Relaxed surfaces of Ba2CaMoO6 (Fm-3m)

Miller indices refer to the conventional cell with roughly a = 8.4 Å. A slab's termination, or an adsorbate's site, needn't be the most stable one. Unless it was free, the lattice is the bulk crystal's, which may come from another functional.

A (111) slab (8 Ba, 4 Ca, 4 Mo and 24 O atoms), relaxed in r2SCAN:
40
Lattice="5.9331 0 0 0 10.2765 0 0 0 25.4887" pbc="T T F"
Ca 0 10.259 8.067
O 1.602 0.937 9.041
O 4.331 0.937 9.041
O 0 8.491 9.198
O 2.967 3.327 9.284
Ba 0 3.56 9.331
O 1.382 6.119 9.316
O 4.551 6.119 9.316
Ba 2.967 8.41 9.447
Mo 2.967 1.751 10.172
Mo 0 6.823 10.266
O 2.967 0.121 11.321
O 1.566 2.423 11.339
O 4.367 2.423 11.339
O 0 5.269 11.44
Ba 2.967 5.158 11.543
O 1.344 7.702 11.476
O 4.589 7.702 11.476
Ba 0 10.235 11.641
Ca 0 3.378 12.724
Ca 2.967 8.611 12.764
Ba 2.967 1.754 13.848
Ba 0 6.831 13.946
O 1.623 4.287 14.012
O 4.31 4.287 14.012
O 2.967 6.721 14.049
O 1.4 9.566 14.15
O 4.533 9.566 14.15
O 0 1.592 14.168
Mo 2.967 5.166 15.223
Mo 0 10.238 15.317
Ba 0 3.579 16.042
O 1.584 5.871 16.173
O 4.349 5.871 16.173
Ba 2.967 8.429 16.157
O 0 8.662 16.205
O 2.967 3.498 16.291
O 1.364 0.775 16.448
O 4.569 0.775 16.448
Ca 2.967 1.73 17.422

A (111) slab with CO added as an adsorbate (16 Ba, 1 C, 8 Ca, 8 Mo and 49 O atoms), relaxed in r2SCAN with the first 42 atoms held:
82
Lattice="5.9331 10.2765 0 -5.9331 10.2765 0 0 0 25.4887" pbc="T T F"
Ca 0 10.259 6.817
Ca 0 20.536 6.817
O -4.331 11.214 7.791
O -1.602 11.214 7.791
O 1.602 11.214 7.791
O 4.331 11.214 7.791
O 0 8.491 7.948
O 0 18.768 7.948
O -2.967 13.604 8.034
O 2.967 13.604 8.034
Ba 0 3.56 8.081
O -1.382 6.119 8.066
O 1.382 6.119 8.066
Ba 0 13.836 8.081
O -1.382 16.395 8.066
O 1.382 16.395 8.066
Ba -2.967 8.41 8.197
Ba 2.967 8.41 8.197
Mo -2.967 12.028 8.922
Mo 2.967 12.028 8.922
Mo 0 6.823 9.016
Mo 0 17.099 9.016
O -2.967 10.397 10.071
O 2.967 10.397 10.071
O -4.367 12.699 10.089
O -1.566 12.699 10.089
O 1.566 12.699 10.089
O 4.367 12.699 10.089
O 0 5.269 10.19
O -1.344 7.702 10.226
O 1.344 7.702 10.226
O 0 15.545 10.19
O -1.344 17.978 10.226
O 1.344 17.978 10.226
Ba -2.967 5.158 10.293
Ba 2.967 5.158 10.293
Ba 0 10.235 10.391
Ba 0 20.512 10.391
Ca 0 3.378 11.474
Ca -2.967 8.611 11.514
Ca 2.967 8.611 11.514
Ca 0 13.655 11.474
Ba -2.898 12.045 12.603
Ba 2.9 12.088 12.611
O 1.666 4.255 12.746
O -1.604 4.386 12.706
Ba -0.013 6.861 12.651
O 4.841 9.246 12.696
O 1.635 14.526 12.74
O -1.581 14.645 12.715
Ba 0 16.992 12.656
O -3.07 6.724 12.775
O 2.885 6.722 12.779
O -1.249 9.454 12.851
O -0.073 11.888 12.919
O -0.047 1.607 13.046
O 1.517 9.689 12.996
O -4.372 9.802 13.028
Mo -2.967 5.167 13.948
Mo 5.8 10.168 13.941
Mo -2.948 15.413 13.943
Mo 0.005 10.29 14.119
O 4.174 10.658 14.788
Ba 0.038 13.858 14.835
Ba -0.029 3.789 14.886
O 1.598 5.837 14.928
O -1.619 5.983 14.876
Ba -2.912 8.421 14.936
O 1.56 16.064 14.918
O -1.598 16.23 14.863
Ba 2.782 8.288 14.991
O 0.139 8.725 15.026
O -2.842 13.76 14.987
O 3.09 13.759 14.952
O -1.598 10.889 15.091
O 0.32 19.174 15.112
O 1.154 11.301 15.28
O -5.015 11.448 15.66
Ca 3.163 11.968 16.159
Ca -2.957 12.075 16.302
C 0.589 1.588 16.897
O -0.635 1.853 17.1

A (111) slab with CO added as an adsorbate (16 Ba, 1 C, 8 Ca, 8 Mo and 49 O atoms), relaxed in r2SCAN with the first 42 atoms held:
82
Lattice="5.9331 10.2765 0 -5.9331 10.2765 0 0 0 25.4887" pbc="T T F"
Ca 0 10.259 6.817
Ca 0 20.536 6.817
O -4.331 11.214 7.791
O -1.602 11.214 7.791
O 1.602 11.214 7.791
O 4.331 11.214 7.791
O 0 8.491 7.948
O 0 18.768 7.948
O -2.967 13.604 8.034
O 2.967 13.604 8.034
Ba 0 3.56 8.081
O -1.382 6.119 8.066
O 1.382 6.119 8.066
Ba 0 13.836 8.081
O -1.382 16.395 8.066
O 1.382 16.395 8.066
Ba -2.967 8.41 8.197
Ba 2.967 8.41 8.197
Mo -2.967 12.028 8.922
Mo 2.967 12.028 8.922
Mo 0 6.823 9.016
Mo 0 17.099 9.016
O -2.967 10.397 10.071
O 2.967 10.397 10.071
O -4.367 12.699 10.089
O -1.566 12.699 10.089
O 1.566 12.699 10.089
O 4.367 12.699 10.089
O 0 5.269 10.19
O -1.344 7.702 10.226
O 1.344 7.702 10.226
O 0 15.545 10.19
O -1.344 17.978 10.226
O 1.344 17.978 10.226
Ba -2.967 5.158 10.293
Ba 2.967 5.158 10.293
Ba 0 10.235 10.391
Ba 0 20.512 10.391
Ca 0 3.378 11.474
Ca -2.967 8.611 11.514
Ca 2.967 8.611 11.514
Ca 0 13.655 11.474
Ba -2.946 12.031 12.575
Ba 2.996 12.026 12.581
O -1.602 4.344 12.74
Ba 0.013 6.836 12.686
O -1.591 14.653 12.72
Ba -0.031 17.114 12.681
O 1.661 4.207 12.765
O -3.104 6.693 12.758
O 2.846 6.709 12.782
O 1.667 14.453 12.786
O -0.152 1.573 12.892
O -1.258 9.353 12.878
O 4.68 9.368 12.863
O -4.433 9.727 12.95
O 1.494 9.729 12.945
O -0.174 11.842 12.886
Mo -2.971 5.178 13.927
Mo 2.969 5.146 13.954
Mo -0.016 10.248 14.07
Mo 5.912 10.249 14.072
Ba -0.016 3.6 14.805
Ba -0.013 13.876 14.805
O 1.57 5.761 14.941
O -1.617 5.98 14.854
Ba -2.968 8.392 14.929
Ba 2.97 8.37 14.922
O 1.573 16.031 14.945
O -1.617 16.25 14.872
O 0.278 8.738 15.022
O -2.8 13.759 15.011
O 0.269 19.01 15.015
O -1.643 10.763 15.082
O 4.3 10.772 15.068
O 3.131 13.78 15.067
O -4.886 11.363 15.267
O 1.032 11.371 15.254
Ca -3.035 11.97 16.111
Ca 2.889 11.964 16.136
C 3.029 14.254 17.466
O -2.81 5.086 17.676

A (111) slab (16 Ba, 8 Ca, 8 Mo and 48 O atoms), relaxed in r2SCAN with the first 42 atoms held:
80
Lattice="5.9331 10.2765 0 -5.9331 10.2765 0 0 0 25.4887" pbc="T T F"
Ca 0 10.259 6.817
Ca 0 20.536 6.817
O -4.331 11.214 7.791
O -1.602 11.214 7.791
O 1.602 11.214 7.791
O 4.331 11.214 7.791
O 0 8.491 7.948
O 0 18.768 7.948
O -2.967 13.604 8.034
O 2.967 13.604 8.034
Ba 0 3.56 8.081
O -1.382 6.119 8.066
O 1.382 6.119 8.066
Ba 0 13.836 8.081
O -1.382 16.395 8.066
O 1.382 16.395 8.066
Ba -2.967 8.41 8.197
Ba 2.967 8.41 8.197
Mo -2.967 12.028 8.922
Mo 2.967 12.028 8.922
Mo 0 6.823 9.016
Mo 0 17.099 9.016
O -2.967 10.397 10.071
O 2.967 10.397 10.071
O -4.367 12.699 10.089
O -1.566 12.699 10.089
O 1.566 12.699 10.089
O 4.367 12.699 10.089
O 0 5.269 10.19
O -1.344 7.702 10.226
O 1.344 7.702 10.226
O 0 15.545 10.19
O -1.344 17.978 10.226
O 1.344 17.978 10.226
Ba -2.967 5.158 10.293
Ba 2.967 5.158 10.293
Ba 0 10.235 10.391
Ba 0 20.512 10.391
Ca 0 3.378 11.474
Ca -2.967 8.611 11.514
Ca 2.967 8.611 11.514
Ca 0 13.655 11.474
Ba -2.94 12.034 12.569
Ba 2.991 12.039 12.573
O -1.588 4.38 12.721
Ba -0.007 6.826 12.685
O -1.59 14.655 12.715
Ba -0.011 17.092 12.68
O 1.666 4.2 12.765
O -3.087 6.706 12.784
O 2.839 6.706 12.78
O 1.663 14.478 12.765
O -0.166 1.576 12.896
O -1.249 9.369 12.864
O 4.688 9.357 12.874
O -0.16 11.854 12.897
O -4.43 9.741 12.956
O 1.502 9.74 12.954
Mo 2.966 5.146 13.949
Mo -2.966 5.151 13.95
Mo -0.02 10.247 14.067
Mo 5.916 10.249 14.071
Ba -0.023 3.603 14.802
Ba -0.013 13.881 14.796
O 1.569 5.755 14.94
O -1.622 5.963 14.885
Ba -2.968 8.368 14.921
Ba 2.969 8.369 14.914
O 1.566 16.03 14.943
O -1.617 16.254 14.862
O 0.271 8.736 15.016
O 3.127 13.749 15.002
O -2.791 13.759 15.013
O 0.283 19.029 15.039
O -1.653 10.752 15.072
O 4.282 10.761 15.069
O -4.912 11.386 15.276
O 1.02 11.37 15.276
Ca -3.041 11.965 16.099
Ca 2.884 11.963 16.098

A (111) slab (16 Ba, 8 Ca, 8 Mo and 48 O atoms), relaxed in HSE06+D4 with the first 42 atoms held:
80
Lattice="5.9331 10.2765 0 -5.9331 10.2765 0 0 0 25.4887" pbc="T T F"
Ca 0 10.259 6.817
Ca 0 20.536 6.817
O -4.331 11.214 7.791
O -1.602 11.214 7.791
O 1.602 11.214 7.791
O 4.331 11.214 7.791
O 0 8.491 7.948
O 0 18.768 7.948
O -2.967 13.604 8.034
O 2.967 13.604 8.034
Ba 0 3.56 8.081
O -1.382 6.119 8.066
O 1.382 6.119 8.066
Ba 0 13.836 8.081
O -1.382 16.395 8.066
O 1.382 16.395 8.066
Ba -2.967 8.41 8.197
Ba 2.967 8.41 8.197
Mo -2.967 12.028 8.922
Mo 2.967 12.028 8.922
Mo 0 6.823 9.016
Mo 0 17.099 9.016
O -2.967 10.397 10.071
O 2.967 10.397 10.071
O -4.367 12.699 10.089
O -1.566 12.699 10.089
O 1.566 12.699 10.089
O 4.367 12.699 10.089
O 0 5.269 10.19
O -1.344 7.702 10.226
O 1.344 7.702 10.226
O 0 15.545 10.19
O -1.344 17.978 10.226
O 1.344 17.978 10.226
Ba -2.967 5.158 10.293
Ba 2.967 5.158 10.293
Ba 0 10.235 10.391
Ba 0 20.512 10.391
Ca 0 3.378 11.474
Ca -2.967 8.611 11.514
Ca 2.967 8.611 11.514
Ca 0 13.655 11.474
Ba -2.934 12.053 12.513
Ba 2.999 12.054 12.513
Ba -0.014 6.808 12.627
Ba -0.015 17.084 12.627
O 1.673 4.186 12.744
O -1.596 4.401 12.676
O 1.673 14.464 12.744
O -1.596 14.678 12.675
O -3.135 6.694 12.757
O 2.796 6.694 12.757
O -0.213 1.562 12.856
O -1.213 9.323 12.851
O 4.722 9.318 12.854
O -4.433 9.781 12.924
O 1.5 9.783 12.924
O -0.212 11.84 12.859
Mo 2.961 5.143 13.914
Mo 2.961 15.421 13.914
Mo -0.016 10.253 14.03
Mo 5.917 10.253 14.03
Ba -0.037 3.612 14.75
O -1.634 5.981 14.807
Ba -0.036 13.888 14.751
O -1.635 16.259 14.805
O 1.585 5.713 14.92
Ba -2.953 8.361 14.868
Ba 2.977 8.359 14.868
O -2.754 13.758 14.947
O 3.177 13.758 14.947
O 1.585 15.99 14.92
O 0.334 8.799 15.008
O -1.663 10.712 15.018
O 4.27 10.713 15.015
O 0.339 19.082 15.016
O -4.959 11.433 15.209
O 0.975 11.427 15.213
Ca -3.058 11.952 15.992
Ca 2.876 11.951 15.992

A (111) slab with CO added as an adsorbate (16 Ba, 1 C, 8 Ca, 8 Mo and 49 O atoms), relaxed in HSE06+D4 with the first 42 atoms held:
82
Lattice="5.9331 10.2765 0 -5.9331 10.2765 0 0 0 25.4887" pbc="T T F"
Ca 0 10.259 6.817
Ca 0 20.536 6.817
O -4.331 11.214 7.791
O -1.602 11.214 7.791
O 1.602 11.214 7.791
O 4.331 11.214 7.791
O 0 8.491 7.948
O 0 18.768 7.948
O -2.967 13.604 8.034
O 2.967 13.604 8.034
Ba 0 3.56 8.081
O -1.382 6.119 8.066
O 1.382 6.119 8.066
Ba 0 13.836 8.081
O -1.382 16.395 8.066
O 1.382 16.395 8.066
Ba -2.967 8.41 8.197
Ba 2.967 8.41 8.197
Mo -2.967 12.028 8.922
Mo 2.967 12.028 8.922
Mo 0 6.823 9.016
Mo 0 17.099 9.016
O -2.967 10.397 10.071
O 2.967 10.397 10.071
O -4.367 12.699 10.089
O -1.566 12.699 10.089
O 1.566 12.699 10.089
O 4.367 12.699 10.089
O 0 5.269 10.19
O -1.344 7.702 10.226
O 1.344 7.702 10.226
O 0 15.545 10.19
O -1.344 17.978 10.226
O 1.344 17.978 10.226
Ba -2.967 5.158 10.293
Ba 2.967 5.158 10.293
Ba 0 10.235 10.391
Ba 0 20.512 10.391
Ca 0 3.378 11.474
Ca -2.967 8.611 11.514
Ca 2.967 8.611 11.514
Ca 0 13.655 11.474
Ba -0.017 6.854 12.592
Ba -2.891 12.051 12.553
Ba 2.904 12.104 12.562
Ba 0 16.976 12.605
O 1.674 4.233 12.74
O -1.605 4.419 12.667
O 2.841 6.711 12.748
O 4.875 9.204 12.676
O 1.646 14.515 12.714
O -1.588 14.673 12.669
O -3.111 6.717 12.757
O -1.226 9.427 12.835
O -0.108 11.88 12.884
O -0.104 1.582 12.999
O 1.511 9.716 12.97
O -4.372 9.845 12.989
Mo -2.975 5.17 13.914
Mo 5.799 10.163 13.895
Mo -2.943 15.41 13.908
Mo 0.012 10.297 14.084
O 4.175 10.607 14.739
Ba -0.044 3.825 14.836
O -1.641 5.995 14.822
Ba 0.035 13.852 14.784
O -1.611 16.254 14.792
O 1.619 5.812 14.899
Ba 2.764 8.266 14.942
Ba -2.9 8.438 14.878
O -2.783 13.778 14.935
O 3.128 13.763 14.884
O 1.565 16.013 14.891
O 0.171 8.768 15.008
O -1.596 10.871 15.042
O 0.373 19.222 15.072
O 1.135 11.337 15.213
O -5.038 11.506 15.586
Ca 3.175 11.961 16.07
Ca -2.971 12.077 16.216
C 0.579 1.622 16.82
O -0.639 1.876 17.043
